Relaxed surfaces of ZrSn2 (Fddd)

Miller indices refer to the conventional cell with roughly a = 9.5 Å, b = 5.6 Å, c = 9.9 Å. A slab's termination, or an adsorbate's site, needn't be the most stable one. Unless it was free, the lattice is the bulk crystal's, which may come from another functional.

A (311) slab (12 Sn and 6 Zr atoms), relaxed in RPBE:
18
Lattice="5.8059 0 0 -1.5143 8.9575 0 0 0 21.1998" pbc="T T F"
Sn 4.355 5.401 7.415
Sn 2.774 2.538 7.553
Sn 2.867 8.923 7.846
Zr -0.028 8.393 7.872
Sn 1.433 5.753 8.234
Zr -0.087 2.846 8.35
Sn 4.225 7.142 10.214
Sn 1.444 1.286 10.338
Zr 2.897 4.178 10.374
Zr 1.353 7.638 10.825
Sn 4.32 1.572 10.862
Sn 0.024 4.674 10.985
Zr 0.045 0.013 12.85
Sn 2.817 6.063 12.966
Zr 4.278 3.423 13.328
Sn 1.383 2.893 13.353
Sn 2.99 0.321 13.646
Sn -0.105 6.415 13.785

A (311) slab with H added as an adsorbate (1 H, 12 Sn and 6 Zr atoms), relaxed in RPBE with the first 9 atoms held:
19
Lattice="5.8059 0 0 -1.5143 8.9575 0 0 0 21.1998" pbc="T T F"
Sn 4.355 5.401 6.165
Sn 2.774 2.538 6.303
Zr -0.028 8.393 6.622
Sn 2.867 8.923 6.596
Sn 1.433 5.753 6.984
Zr -0.087 2.846 7.1
Sn 4.225 7.142 8.964
Sn 1.444 1.286 9.088
Zr 2.897 4.178 9.124
Zr 1.362 7.614 9.518
Sn 4.322 1.59 9.65
Sn 0.021 4.674 9.735
Sn 2.808 6.072 11.722
Zr 5.703 0.121 11.763
Sn 1.575 2.931 11.935
Zr 4.46 3.353 12.181
Sn 2.811 0.08 12.481
Sn -0.168 6.328 12.623
H 5.056 1.592 13.002

A (311) slab with H added as an adsorbate (1 H, 12 Sn and 6 Zr atoms), relaxed in RPBE with the first 9 atoms held:
19
Lattice="5.8059 0 0 -1.5143 8.9575 0 0 0 21.1998" pbc="T T F"
Sn 4.355 5.401 6.165
Sn 2.774 2.538 6.303
Zr -0.028 8.393 6.622
Sn 2.867 8.923 6.596
Sn 1.433 5.753 6.984
Zr -0.087 2.846 7.1
Sn 4.225 7.142 8.964
Sn 1.444 1.286 9.088
Zr 2.897 4.178 9.124
Zr 1.354 7.637 9.59
Sn 4.334 1.586 9.664
Sn 0.006 4.689 9.727
Zr 0.15 0.005 11.609
Sn 2.925 6.12 11.73
Sn 1.501 2.867 11.918
Zr 4.368 3.412 12.22
Sn 3.1 0.25 12.446
Sn 0.006 6.365 12.585
H 2.837 3.433 13.45
